Relaxed structures from a DFT study of Na on Si's site in GeSi3 (P-4m2)

They can include metastable forms and reference structures, such as a clean host or a free molecule. Learned potentials proposed many of the starting structures, and made any amorphous part.

A periodic cell (Ge24NaSi71, charge +1, atomic moments summing to 0.8 μB), relaxed in r2SCAN:
96
Lattice="7.7711 0 -10.9852 3.8855 11.6566 -5.4926 7.7711 3.8855 10.9852" pbc="T T T"
Si 9.722 9.71 -13.745
Si 9.706 7.767 -12.376
Si 9.708 11.627 -12.373
Si 13.642 11.604 -12.328
Ge 11.654 7.771 -10.989
Ge 11.66 11.671 -10.982
Si 7.756 5.763 -9.579
Si 11.639 5.83 -9.584
Si 7.763 9.679 -9.569
Si 11.655 9.715 -9.588
Si 15.539 13.603 -9.57
Na 7.911 1.944 -8.878
Si 9.702 5.823 -8.251
Si 9.715 9.706 -8.244
Si 13.593 9.71 -8.235
Si 13.596 13.591 -8.232
Si 10.367 1.94 -7.837
Si 5.819 7.772 -6.883
Si 9.707 7.767 -6.901
Si 13.579 7.772 -6.892
Si 9.712 11.647 -6.894
Si 13.594 11.65 -6.888
Si 5.824 11.655 -6.903
Si 5.786 3.928 -6.845
Si 9.74 3.937 -6.841
Ge 7.762 3.866 -5.484
Ge 3.882 7.821 -5.466
Ge 7.769 7.766 -5.497
Ge 11.642 7.775 -5.49
Ge 7.766 11.634 -5.505
Ge 11.656 11.656 -5.489
Ge 15.536 11.651 -5.485
Ge 3.843 3.916 -5.434
Ge 11.684 3.916 -5.445
Si 3.892 1.945 -4.085
Si 7.764 1.942 -4.071
Si 7.767 5.83 -4.094
Si 11.661 5.862 -4.061
Si 7.773 9.71 -4.092
Si 11.641 9.719 -4.086
Si 15.528 9.707 -4.08
Si 3.897 9.802 -4.088
Si 11.717 13.6 -4.087
Si 15.554 13.599 -4.087
Si 3.868 5.867 -4.048
Si 5.836 9.716 -2.754
Si 9.789 13.597 -2.756
Si 5.822 1.934 -2.734
Si 5.831 5.83 -2.741
Si 9.707 5.825 -2.743
Si 13.597 5.832 -2.747
Si 9.704 9.713 -2.746
Si 13.585 9.716 -2.745
Si 17.456 9.714 -2.726
Si 13.633 13.59 -2.737
Si 1.941 3.851 -1.399
Si 5.832 3.888 -1.402
Si 9.704 3.884 -1.403
Si 13.6 3.899 -1.403
Si 5.824 7.778 -1.402
Si 9.684 7.775 -1.406
Si 13.576 7.763 -1.406
Si 13.594 11.648 -1.389
Si 9.711 11.658 -1.405
Ge 15.514 7.737 -0.059
Ge 3.886 3.896 -0.01
Ge 7.771 3.883 0.006
Ge 11.651 3.871 -0.012
Ge 15.539 3.99 -0.039
Ge 7.755 7.776 0.01
Ge 11.627 7.788 -0.015
Ge 15.534 11.63 0.004
Ge 11.646 11.657 0.003
Ge 15.517 15.534 0.016
Ge 7.811 11.621 0.058
Si 4.014 1.94 1.348
Si 7.714 5.833 1.401
Si 11.526 5.831 1.355
Si 11.641 9.717 1.407
Si 11.648 13.603 1.408
Si 7.79 9.687 1.455
Si 13.58 9.719 2.742
Si 13.586 13.594 2.749
Si 5.795 5.828 2.751
Si 9.634 5.83 2.753
Si 9.727 9.709 2.782
Si 9.709 13.597 2.755
Si 13.12 5.849 3.001
Si 5.824 3.885 4.086
Si 9.705 3.884 4.087
Si 9.707 7.769 4.11
Si 9.716 11.666 4.115
Ge 7.763 3.883 5.494
Ge 7.753 7.772 5.492
Si 7.767 5.833 6.892
Si 9.714 5.814 8.226

A periodic cell (Ge24NaSi71, charge -2, atomic moments summing to 0.5 μB), relaxed in r2SCAN:
96
Lattice="7.7711 0 -10.9852 3.8855 11.6566 -5.4926 7.7711 3.8855 10.9852" pbc="T T T"
Si 9.747 9.724 -13.75
Si 9.702 7.783 -12.394
Si 9.701 11.693 -12.424
Si 13.616 11.587 -12.343
Ge 7.774 7.788 -10.973
Ge 11.644 7.765 -10.985
Ge 11.639 11.657 -11.001
Ge 7.765 0.159 -10.889
Ge 7.711 3.825 -10.892
Si 7.756 5.83 -9.604
Si 11.638 5.822 -9.578
Si 7.771 9.719 -9.579
Si 11.649 9.718 -9.584
Si 15.535 13.592 -9.586
Na 8.44 1.968 -8.948
Si 9.688 5.83 -8.244
Si 9.715 9.711 -8.231
Si 13.58 9.703 -8.216
Si 13.597 13.594 -8.235
Si 5.787 3.886 -6.891
Si 5.812 7.771 -6.898
Si 9.711 7.766 -6.889
Si 13.576 7.769 -6.876
Si 5.751 11.627 -6.886
Si 9.707 11.652 -6.883
Si 13.587 11.657 -6.884
Si 9.745 3.935 -6.842
Ge 3.891 0.011 -5.483
Ge 7.752 3.878 -5.507
Ge 3.881 7.766 -5.467
Ge 7.76 7.768 -5.497
Ge 11.645 7.775 -5.465
Ge 7.731 11.637 -5.526
Ge 11.649 11.669 -5.476
Ge 15.539 11.658 -5.491
Ge 3.881 3.888 -5.442
Ge 11.67 3.95 -5.423
Si 3.874 1.94 -4.061
Si 7.768 1.941 -4.088
Si 3.872 5.833 -4.064
Si 7.767 5.825 -4.092
Si 7.761 9.716 -4.088
Si 11.643 9.734 -4.076
Si 15.529 9.718 -4.081
Si 3.889 9.754 -4.15
Si 11.701 13.613 -4.062
Si 15.566 13.606 -4.083
Si 11.686 5.876 -4.006
Si 5.806 9.692 -2.765
Si 1.926 1.927 -2.718
Si 5.826 1.931 -2.738
Si 5.829 5.822 -2.734
Si 9.705 5.828 -2.729
Si 13.621 5.837 -2.685
Si 9.696 9.718 -2.739
Si 13.585 9.709 -2.737
Si 17.464 9.71 -2.729
Si 13.638 13.593 -2.735
Si 1.858 3.882 -1.372
Si 5.82 3.882 -1.398
Si 9.711 3.885 -1.393
Si 13.651 3.875 -1.368
Si 5.823 7.771 -1.395
Si 9.684 7.781 -1.393
Si 13.618 7.79 -1.363
Si 9.68 11.668 -1.399
Si 13.6 11.655 -1.39
Ge 3.847 3.892 -0.032
Ge 7.767 3.88 0.007
Ge 11.669 3.885 -0.008
Ge 7.753 7.768 0.022
Ge 11.637 7.774 -0.009
Ge 11.636 11.653 -0.007
Ge 7.771 11.583 0.064
Si 3.946 1.943 1.342
Si 7.742 5.825 1.412
Si 11.611 5.835 1.397
Si 11.646 9.714 1.41
Si 11.644 13.596 1.407
Si 7.786 9.662 1.493
Si 5.84 1.945 2.727
Si 13.503 5.878 2.737
Si 13.596 9.719 2.746
Si 13.6 13.602 2.738
Si 5.808 5.825 2.757
Si 9.683 5.821 2.751
Si 9.732 9.686 2.794
Si 9.696 13.607 2.756
Si 2.971 1.921 3.45
Si 5.808 3.885 4.096
Si 9.717 3.884 4.101
Si 9.725 7.752 4.123
Si 9.718 11.657 4.099
Ge 7.761 3.886 5.495
Ge 7.76 7.768 5.5
Si 7.764 5.831 6.912

A periodic cell (Ge24NaSi71, charge -2, atomic moments summing to 0.4 μB), relaxed in r2SCAN:
96
Lattice="7.7711 0 -10.9852 3.8855 11.6566 -5.4926 7.7711 3.8855 10.9852" pbc="T T T"
Si 9.74 9.71 -13.743
Si 9.702 7.777 -12.39
Si 13.622 11.598 -12.35
Si 9.683 11.65 -12.386
Ge 7.77 7.793 -10.966
Ge 11.648 7.767 -10.986
Ge 11.642 11.661 -10.991
Ge 7.715 0.099 -10.881
Ge 7.747 3.764 -10.857
Ge 7.756 11.656 -10.948
Si 7.768 5.819 -9.64
Si 11.642 5.823 -9.577
Si 7.755 9.721 -9.559
Si 11.652 9.711 -9.584
Si 15.528 13.593 -9.598
Na 8.416 1.935 -8.945
Si 5.846 5.837 -8.255
Si 9.685 5.847 -8.254
Si 9.714 9.717 -8.23
Si 13.591 9.707 -8.221
Si 5.816 3.881 -6.915
Si 9.746 3.943 -6.856
Si 5.813 7.771 -6.902
Si 9.713 7.769 -6.889
Si 13.584 7.767 -6.878
Si 5.737 11.653 -6.863
Si 9.706 11.658 -6.889
Si 13.589 11.658 -6.891
Ge 3.895 3.874 -5.467
Ge 7.764 3.883 -5.504
Ge 3.885 7.753 -5.481
Ge 7.76 7.775 -5.494
Ge 11.646 7.78 -5.463
Ge 7.732 11.643 -5.525
Ge 11.65 11.67 -5.482
Ge 15.539 11.66 -5.49
Ge 11.661 3.958 -5.419
Si 3.87 1.943 -4.061
Si 7.764 1.944 -4.087
Si 3.882 5.825 -4.079
Si 7.77 5.826 -4.093
Si 3.887 9.719 -4.141
Si 7.767 9.717 -4.089
Si 11.655 9.728 -4.082
Si 15.536 9.72 -4.079
Si 11.701 13.599 -4.068
Si 15.562 13.603 -4.085
Si 11.69 5.883 -4.003
Si 5.809 9.702 -2.765
Si 5.822 1.944 -2.736
Si 9.71 1.945 -2.744
Si 1.923 1.953 -2.71
Si 1.945 5.826 -2.744
Si 5.832 5.826 -2.741
Si 9.707 5.841 -2.73
Si 13.621 5.866 -2.678
Si 9.709 9.72 -2.74
Si 13.589 9.714 -2.731
Si 13.633 13.603 -2.741
Si 1.85 3.914 -1.377
Si 5.814 3.886 -1.392
Si 9.698 3.885 -1.398
Si 13.626 3.885 -1.38
Si 5.825 7.772 -1.403
Si 9.701 7.779 -1.391
Si 9.69 11.662 -1.401
Si 13.603 11.663 -1.394
Si 13.662 7.808 -1.347
Ge 3.837 3.902 -0.028
Ge 7.761 3.878 0.015
Ge 11.654 3.883 -0.011
Ge 7.761 7.768 0.019
Ge 11.662 7.781 -0.011
Ge 11.644 11.659 -0.002
Ge 7.773 11.589 0.056
Si 3.944 1.94 1.334
Si 7.743 5.82 1.413
Si 11.606 5.83 1.383
Si 11.655 9.711 1.41
Si 11.641 13.597 1.41
Si 7.792 9.663 1.476
Si 5.833 1.943 2.73
Si 5.808 5.827 2.761
Si 9.684 5.828 2.753
Si 13.456 5.81 2.782
Si 9.733 9.695 2.787
Si 9.688 13.613 2.751
Si 13.583 13.615 2.761
Si 2.963 1.944 3.438
Si 5.798 3.877 4.096
Si 9.711 3.885 4.101
Si 9.724 7.758 4.118
Si 9.717 11.659 4.094
Ge 7.752 3.89 5.496
Ge 7.764 7.771 5.508
Si 7.762 5.828 6.916

A periodic cell (Ge12NaSi35, charge -2, atomic moments summing to 0.5 μB), relaxed in r2SCAN:
48
Lattice="-3.8855 -7.7711 -5.4926 3.8855 -7.7711 5.4926 -7.7711 3.8855 5.4926" pbc="T T T"
Na -4.533 -5.888 -3.632
Si -1.958 -5.785 -2.755
Si -6.758 -5.833 -2.103
Si -1.886 -11.624 -1.497
Si -5.815 -7.832 -1.386
Si -1.852 -7.711 -1.443
Si -1.866 -3.912 -1.408
Si -5.831 -3.834 -1.372
Ge -3.817 -11.659 -0.075
Ge -3.817 -7.776 -0.045
Ge -3.831 -3.872 -0.028
Ge -7.763 -3.805 0.037
Si 0.034 -9.827 1.323
Si -3.856 -9.727 1.35
Si -7.727 -5.824 1.345
Si 0.07 -1.853 1.329
Si -3.841 -5.827 1.36
Si 0.037 -5.84 1.363
Si -3.85 -1.942 1.388
Si -7.794 -1.888 1.475
Si -5.801 -9.737 2.7
Si -1.904 -9.741 2.684
Si 1.933 -5.861 2.747
Si -9.666 -5.768 2.7
Si -5.784 -5.816 2.701
Si -1.903 -5.84 2.722
Si -5.802 -1.927 2.72
Si -1.876 -1.936 2.686
Si -5.781 -11.676 4.038
Si -5.791 -7.775 4.014
Si -1.92 -7.804 4.042
Si 1.978 -7.844 4.017
Si -1.897 -3.881 4.037
Si -5.791 -3.874 4.054
Si -5.783 0.003 4.055
Ge -7.742 -11.571 5.387
Ge -7.729 -7.905 5.403
Ge 0.048 -7.81 5.429
Ge -3.872 -7.794 5.466
Ge -7.725 -3.934 5.49
Ge -3.85 -3.902 5.465
Ge -3.867 -0.062 5.513
Ge -7.719 0.038 5.494
Si -0.015 -5.849 6.793
Si -3.89 -5.852 6.854
Si -3.902 -2.004 6.913
Si -5.831 -5.896 8.182
Si -1.912 -5.836 8.164

A periodic cell (Ge24NaSi71, charge -2, atomic moments summing to 0.5 μB), relaxed in r2SCAN:
96
Lattice="7.7711 0 -10.9852 3.8855 11.6566 -5.4926 7.7711 3.8855 10.9852" pbc="T T T"
Si 9.745 9.709 -13.762
Si 9.696 5.834 -13.692
Si 9.708 7.788 -12.382
Si 13.635 11.721 -12.432
Si 9.714 11.595 -12.348
Ge 7.781 0.193 -10.964
Ge 7.799 3.831 -11.005
Ge 7.776 7.765 -10.97
Ge 11.661 7.776 -10.99
Ge 11.696 11.66 -11.007
Ge 7.768 11.592 -10.939
Si 7.783 5.789 -9.607
Si 11.628 5.83 -9.584
Si 11.662 9.726 -9.585
Si 15.538 13.591 -9.592
Si 7.741 9.658 -9.516
Na 7.098 1.978 -9.028
Si 9.733 1.984 -8.28
Si 5.842 5.826 -8.253
Si 9.703 5.809 -8.231
Si 5.804 9.702 -8.203
Si 9.717 9.707 -8.231
Si 13.604 9.712 -8.236
Si 9.769 3.855 -6.892
Si 5.807 7.758 -6.878
Si 9.72 7.764 -6.897
Si 13.598 7.772 -6.893
Si 5.798 11.654 -6.892
Si 9.699 11.66 -6.891
Si 13.597 11.661 -6.891
Si 5.804 3.941 -6.84
Ge 7.799 3.879 -5.506
Ge 11.666 3.91 -5.459
Ge 3.88 7.789 -5.455
Ge 7.77 7.777 -5.497
Ge 11.658 7.768 -5.485
Ge 7.754 11.677 -5.495
Ge 11.65 11.665 -5.495
Ge 15.551 11.66 -5.498
Ge 3.871 3.949 -5.432
Si 3.897 9.805 -4.156
Si 3.893 1.942 -4.113
Si 7.765 1.942 -4.092
Si 7.774 5.832 -4.096
Si 11.682 5.847 -4.057
Si 7.764 9.732 -4.093
Si 11.647 9.725 -4.091
Si 15.544 9.72 -4.088
Si 11.688 13.61 -4.081
Si 15.561 13.611 -4.093
Si 3.857 5.877 -4.023
Si 1.962 1.923 -2.758
Si 5.822 1.939 -2.75
Si 9.711 1.941 -2.753
Si 13.594 9.717 -2.757
Si 5.81 9.752 -2.766
Si 9.744 13.6 -2.754
Si 5.835 5.842 -2.736
Si 9.717 5.827 -2.743
Si 13.618 5.819 -2.734
Si 9.704 9.722 -2.749
Si 13.626 13.604 -2.747
Si 1.957 3.863 -1.403
Si 5.834 3.89 -1.402
Si 9.721 3.884 -1.397
Si 13.66 3.855 -1.418
Si 5.832 7.806 -1.417
Si 9.71 7.78 -1.407
Si 13.635 7.782 -1.415
Si 9.718 11.663 -1.398
Si 13.614 11.659 -1.402
Ge 3.897 3.873 0.007
Ge 7.774 3.894 0.006
Ge 11.693 3.876 -0.036
Ge 7.764 7.781 0.001
Ge 11.675 7.784 -0.033
Ge 7.764 11.643 -0.006
Ge 11.666 11.655 -0.003
Si 11.58 5.834 1.348
Si 3.903 1.95 1.437
Si 7.712 5.845 1.411
Si 7.785 9.719 1.417
Si 11.66 9.714 1.403
Si 11.653 13.602 1.404
Si 5.785 5.823 2.746
Si 9.679 5.834 2.716
Si 9.698 13.589 2.731
Si 9.722 9.709 2.758
Si 12.624 5.819 3.422
Si 5.825 3.886 4.096
Si 9.736 3.899 4.084
Si 9.732 7.77 4.093
Si 9.729 11.658 4.093
Ge 7.784 3.885 5.481
Ge 7.78 7.771 5.485
Si 7.782 5.832 6.894

A periodic cell (Ge24NaSi71, atomic moments summing to 0.4 μB), relaxed in r2SCAN:
96
Lattice="7.7711 0 -10.9852 3.8855 11.6566 -5.4926 7.7711 3.8855 10.9852" pbc="T T T"
Si 9.707 7.775 -12.397
Si 9.71 11.59 -12.37
Si 13.628 11.601 -12.365
Ge 11.655 7.767 -11.008
Ge 11.666 11.657 -10.994
Ge 7.777 0.254 -10.828
Si 11.645 5.83 -9.601
Si 7.764 5.888 -9.591
Si 7.742 9.739 -9.555
Si 11.654 9.71 -9.597
Si 15.55 13.606 -9.581
Na 7.706 2.614 -9.205
Si 9.714 5.817 -8.257
Si 9.71 9.706 -8.255
Si 13.595 9.706 -8.252
Si 13.601 13.59 -8.253
Si 10.058 1.895 -8.062
Si 5.78 3.906 -6.862
Si 9.742 3.886 -6.885
Si 5.824 7.779 -6.904
Si 9.71 7.765 -6.907
Si 13.591 7.769 -6.908
Si 5.749 11.66 -6.85
Si 9.698 11.656 -6.92
Si 13.601 11.651 -6.907
Ge 7.768 3.865 -5.51
Ge 11.681 3.901 -5.476
Ge 7.769 7.766 -5.507
Ge 11.653 7.771 -5.505
Ge 7.752 11.637 -5.53
Ge 11.645 11.67 -5.532
Ge 15.543 11.652 -5.5
Si 3.897 9.803 -4.151
Si 7.768 1.938 -4.093
Si 3.879 1.954 -4.107
Si 7.772 5.823 -4.109
Si 11.673 5.846 -4.079
Si 3.88 5.888 -4.098
Si 7.768 9.716 -4.102
Si 11.628 9.74 -4.13
Si 15.537 9.71 -4.096
Si 11.7 13.602 -4.112
Si 15.557 13.603 -4.1
Si 5.816 1.937 -2.768
Si 5.828 5.824 -2.765
Si 9.716 5.819 -2.763
Si 5.816 9.701 -2.78
Si 9.706 9.712 -2.763
Si 13.564 9.734 -2.794
Si 9.776 13.59 -2.767
Si 13.623 13.596 -2.761
Si 17.512 13.581 -2.788
Si 13.611 5.799 -2.746
Si 2.01 3.869 -1.471
Si 13.532 7.781 -1.474
Si 5.835 3.882 -1.421
Si 9.722 3.879 -1.418
Si 13.681 3.893 -1.352
Si 5.829 7.772 -1.423
Si 9.703 7.77 -1.421
Si 9.717 11.654 -1.412
Si 13.591 11.657 -1.412
Ge 15.542 8.176 -0.349
Ge 3.901 3.88 -0.007
Ge 7.778 3.887 -0.02
Ge 11.677 3.871 -0.033
Ge 7.763 7.775 -0.013
Ge 11.64 7.772 -0.009
Ge 7.797 11.639 0.024
Ge 11.654 11.663 -0.004
Ge 15.534 11.72 -0.011
Si 3.978 1.921 1.364
Si 7.721 5.833 1.384
Si 11.556 5.814 1.364
Si 7.783 9.701 1.417
Si 11.646 9.717 1.391
Si 11.648 13.608 1.407
Si 5.801 5.821 2.735
Si 9.647 5.83 2.728
Si 13.581 9.712 2.734
Si 9.72 9.713 2.752
Si 9.712 13.624 2.76
Si 13.58 13.62 2.765
Si 13.167 5.793 3.003
Si 5.83 3.878 4.074
Si 9.711 3.887 4.072
Si 9.707 7.773 4.083
Si 9.716 11.668 4.085
Ge 7.771 3.885 5.482
Ge 11.642 3.883 5.495
Ge 7.761 7.768 5.479
Ge 11.613 7.814 5.526
Ge 11.659 11.704 5.484
Si 7.771 5.834 6.886
Si 9.711 5.785 8.222
Si 9.72 9.73 8.222

A periodic cell (Ge24NaSi71, atomic moments summing to 0.3 μB), relaxed in r2SCAN:
96
Lattice="7.7711 0 -10.9852 3.8855 11.6566 -5.4926 7.7711 3.8855 10.9852" pbc="T T T"
Si 9.701 7.772 -12.389
Si 9.704 11.574 -12.36
Si 13.627 11.603 -12.363
Ge 11.651 7.764 -11.001
Ge 11.663 11.655 -10.989
Ge 7.767 0.245 -10.852
Si 11.634 5.827 -9.592
Si 7.756 5.851 -9.6
Si 11.651 9.706 -9.592
Si 15.541 13.598 -9.579
Si 7.734 9.71 -9.548
Na 7.613 2.444 -9.05
Si 9.698 5.817 -8.258
Si 9.704 9.7 -8.252
Si 13.593 9.702 -8.247
Si 13.594 13.588 -8.246
Si 10.065 1.901 -8.064
Si 9.737 3.891 -6.881
Si 5.81 7.77 -6.894
Si 9.704 7.761 -6.903
Si 13.586 7.766 -6.901
Si 9.693 11.648 -6.912
Si 13.594 11.647 -6.903
Si 5.752 11.657 -6.856
Si 5.772 3.919 -6.845
Ge 7.765 3.862 -5.501
Ge 11.675 3.896 -5.473
Ge 7.76 7.766 -5.505
Ge 11.646 7.766 -5.501
Ge 7.746 11.636 -5.523
Ge 15.54 11.649 -5.502
Ge 11.641 11.66 -5.521
Si 3.875 1.945 -4.102
Si 7.76 1.935 -4.086
Si 7.768 5.825 -4.104
Si 11.668 5.842 -4.077
Si 3.869 5.88 -4.074
Si 7.764 9.713 -4.097
Si 11.63 9.729 -4.118
Si 15.531 9.708 -4.097
Si 3.89 9.8 -4.148
Si 11.697 13.598 -4.106
Si 15.553 13.596 -4.098
Si 5.81 1.93 -2.758
Si 5.825 5.823 -2.757
Si 9.712 5.815 -2.757
Si 5.809 9.701 -2.779
Si 9.703 9.706 -2.759
Si 13.568 9.727 -2.784
Si 17.475 9.725 -2.752
Si 9.776 13.586 -2.76
Si 13.621 13.592 -2.759
Si 17.506 13.573 -2.787
Si 13.604 5.797 -2.744
Si 1.985 3.865 -1.456
Si 13.554 7.776 -1.461
Si 5.825 3.88 -1.416
Si 9.714 3.877 -1.409
Si 13.674 3.883 -1.363
Si 5.823 7.772 -1.419
Si 9.698 7.766 -1.415
Si 9.716 11.647 -1.409
Si 13.593 11.654 -1.41
Ge 15.54 8.001 -0.235
Ge 3.888 3.882 -0.007
Ge 7.768 3.883 -0.013
Ge 11.676 3.861 -0.034
Ge 7.757 7.769 -0.01
Ge 11.644 7.775 -0.017
Ge 7.796 11.633 0.024
Ge 11.655 11.658 -0.004
Ge 15.529 11.692 -0.006
Ge 15.518 15.521 0.015
Si 11.54 5.814 1.346
Si 3.984 1.924 1.363
Si 7.708 5.83 1.39
Si 7.779 9.696 1.419
Si 11.641 9.713 1.393
Si 11.645 13.6 1.408
Si 5.791 5.819 2.741
Si 9.64 5.825 2.725
Si 13.58 9.708 2.731
Si 9.716 9.706 2.755
Si 9.706 13.611 2.755
Si 13.572 13.608 2.772
Si 13.014 5.791 3.107
Si 5.826 3.876 4.079
Si 9.709 3.883 4.073
Si 9.706 7.766 4.086
Si 9.715 11.661 4.088
Ge 7.768 3.878 5.486
Ge 7.761 7.764 5.48
Ge 11.605 7.812 5.541
Ge 11.648 11.692 5.501
Si 7.765 5.829 6.886
Si 9.706 5.785 8.224

A periodic cell (Ge12NaSi35, charge +2, net moment 1 μB), relaxed in HSE06:
48
Lattice="-3.8855 -7.7711 -5.4926 3.8855 -7.7711 5.4926 -7.7711 3.8855 5.4926" pbc="T T T"
Na -3.756 -5.711 -3.35
Si -6.378 -5.811 -2.448
Si -1.98 -11.662 -1.457
Si -5.847 -7.801 -1.381
Si -1.924 -7.832 -1.355
Si -5.841 -3.821 -1.389
Si -1.948 -3.805 -1.364
Ge -3.889 -7.732 0.001
Ge -7.82 -3.905 -0.005
Ge -3.894 -3.884 0.013
Si -7.644 -1.928 1.346
Si -0.018 -9.821 1.435
Si -3.899 -9.699 1.356
Si -7.747 -5.837 1.383
Si -3.882 -5.815 1.405
Si -0.017 -5.826 1.378
Si -3.837 -1.926 1.378
Si 0.024 -1.801 1.407
Si -5.831 -9.704 2.692
Si -1.979 -9.688 2.717
Si -9.684 -5.806 2.708
Si -5.824 -5.818 2.73
Si -1.939 -5.812 2.732
Si -5.749 -1.942 2.728
Si -1.919 -1.929 2.719
Si -9.009 -1.931 3.199
Si -5.847 -11.623 4.048
Si -5.801 -7.785 4.046
Si -1.947 -7.752 4.065
Si 1.904 -7.738 4.055
Si -5.821 -3.887 4.065
Si -1.947 -3.872 4.062
Si -5.839 0.012 4.052
Ge -7.782 -7.756 5.348
Ge -7.796 -11.559 5.406
Ge -3.885 -7.755 5.468
Ge -0.017 -7.779 5.47
Ge -7.74 -3.93 5.497
Ge -3.889 -3.877 5.463
Ge -0.013 -3.851 5.454
Ge -3.933 -0.011 5.503
Ge -7.754 0.054 5.492
Si -3.93 -5.818 6.85
Si -0.136 -5.807 6.817
Si -3.904 -1.962 6.876
Si -5.831 -5.818 8.213
Si -2.034 -5.816 8.221
Si -5.853 -1.936 8.188

A periodic cell (Ge12NaSi35, net moment 1 μB), relaxed in HSE06:
48
Lattice="-3.8855 -7.7711 -5.4926 3.8855 -7.7711 5.4926 -7.7711 3.8855 5.4926" pbc="T T T"
Na -3.323 -5.875 -3.671
Si -5.876 -5.827 -2.766
Si -2.012 -11.648 -1.464
Si -5.907 -7.72 -1.415
Si -5.918 -3.931 -1.412
Si -1.936 -7.823 -1.325
Si -1.982 -3.798 -1.339
Ge 0.007 -7.872 0.048
Ge -3.944 -7.751 -0.023
Ge -7.823 -3.88 0.008
Ge -3.961 -3.876 -0.008
Ge -0.013 -3.822 0.009
Si -0.044 -9.879 1.424
Si -3.903 -9.711 1.351
Si -7.788 -5.835 1.379
Si -3.891 -5.819 1.38
Si -0.042 -5.841 1.368
Si -7.702 -1.919 1.372
Si -3.856 -1.94 1.386
Si -0.007 -1.798 1.414
Si -1.995 -9.754 2.747
Si -5.844 -9.712 2.684
Si -9.715 -5.787 2.722
Si -5.837 -5.806 2.702
Si -1.96 -5.83 2.739
Si 1.887 -5.828 2.705
Si -5.786 -1.933 2.728
Si -1.946 -1.901 2.751
Si -8.902 -1.906 3.347
Si -5.829 -11.655 4.017
Si -5.835 -7.767 4.015
Si 1.847 -7.778 4.024
Si -1.958 -7.789 4.065
Si -5.859 -3.888 4.068
Si -1.953 -3.872 4.062
Si -5.855 0.015 4.065
Ge -7.806 -7.811 5.327
Ge -3.915 -7.761 5.456
Ge -0.037 -7.77 5.493
Ge -3.909 -3.883 5.46
Ge -0.028 -3.901 5.483
Ge -3.929 -0.024 5.499
Si -3.921 -5.826 6.855
Si -0.016 -5.832 6.899
Si -3.935 -1.963 6.882
Si -5.857 -5.853 8.192
Si -1.979 -5.839 8.181
Ge -3.932 -3.902 10.788

A periodic cell (Ge12NaSi35, charge -1), relaxed in HSE06:
48
Lattice="-3.8855 -7.7711 -5.4926 3.8855 -7.7711 5.4926 -7.7711 3.8855 5.4926" pbc="T T T"
Na -3.18 -5.818 -3.399
Si -5.853 -5.845 -2.802
Si -1.954 -9.654 -2.724
Si -2.007 -11.664 -1.463
Si -5.928 -7.71 -1.405
Si -5.932 -3.964 -1.408
Si -1.923 -7.814 -1.311
Si -1.956 -3.823 -1.32
Ge -3.943 -7.758 -0.029
Ge -7.841 -3.865 -0.006
Ge -3.961 -3.867 -0.011
Ge -0.013 -7.946 0.084
Ge -0.027 -3.732 0.055
Si -3.899 -9.719 1.342
Si -0.048 -5.842 1.332
Si -0.031 -9.989 1.442
Si -7.824 -5.817 1.381
Si -3.908 -5.819 1.377
Si -7.76 -1.911 1.364
Si -3.874 -1.936 1.405
Si 0.003 -1.68 1.435
Si 1.915 -9.763 2.736
Si -5.84 -9.713 2.666
Si -5.864 -5.799 2.698
Si -1.959 -5.829 2.722
Si 1.862 -5.831 2.687
Si -5.846 -1.92 2.721
Si -1.947 -1.877 2.748
Si -1.992 -9.787 2.751
Si -8.636 -1.916 3.535
Si -5.863 -11.638 4.019
Si -5.864 -7.771 4.003
Si -1.958 -7.792 4.046
Si 1.856 -7.759 4.034
Si -1.962 -3.867 4.048
Si -5.904 -3.881 4.064
Si -5.894 0.029 4.075
Ge -7.828 -11.428 5.353
Ge -7.811 -8.032 5.356
Ge -3.928 -7.774 5.426
Ge -3.934 -3.886 5.442
Ge -0.044 -7.774 5.49
Ge -0.034 -3.91 5.472
Ge -3.954 -0.012 5.5
Si -3.94 -5.837 6.846
Si -0.037 -5.834 6.905
Si -3.946 -1.966 6.873
Si -2.003 -5.831 8.188

A periodic cell (Ge12NaSi35, charge -2, net moment 1 μB), relaxed in HSE06:
48
Lattice="-3.8855 -7.7711 -5.4926 3.8855 -7.7711 5.4926 -7.7711 3.8855 5.4926" pbc="T T T"
Si -5.815 -5.917 -2.779
Si -1.945 -9.733 -2.713
Si -1.998 -11.706 -1.413
Si -5.863 -7.781 -1.382
Si -1.904 -7.796 -1.375
Si -5.869 -4.004 -1.397
Si -1.913 -3.956 -1.421
Ge -3.881 -7.79 -0.004
Ge -3.872 -3.894 -0.043
Ge -0.02 -3.812 0.046
Ge 0.009 -15.438 0.079
Ge -0.01 -7.704 0.094
Ge -7.765 -3.904 0.054
Na 0.012 -12.743 0.995
Si -3.886 -9.737 1.409
Si -3.857 -5.82 1.366
Si -3.84 -1.98 1.413
Si 0.017 -1.845 1.423
Si -0.023 -9.676 1.484
Si -7.757 -5.856 1.45
Si -0.01 -5.743 1.462
Si -7.74 -1.982 1.505
Si -5.771 -5.856 2.749
Si -9.7 -2.018 2.742
Si -5.817 -9.794 2.775
Si -1.975 -9.781 2.814
Si 1.918 -9.76 2.791
Si -1.958 -5.858 2.785
Si 1.924 -5.892 2.804
Si -5.771 -1.981 2.784
Si -1.914 -1.964 2.778
Si -5.84 -11.72 4.139
Si -5.756 -7.822 4.059
Si -1.952 -7.816 4.135
Si 1.96 -7.823 4.147
Si -5.85 -3.922 4.13
Si -1.943 -3.917 4.125
Si -5.84 -0.032 4.133
Ge -7.761 -6.737 4.763
Ge 0.005 -7.786 5.536
Ge -3.899 -3.908 5.532
Ge -3.89 -0.034 5.548
Ge -3.885 -7.826 5.564
Ge -0.006 -3.948 5.555
Si -3.932 -5.857 6.926
Si -3.906 -1.977 6.949
Si -0.03 -5.877 6.991
Si -1.993 -5.874 8.265
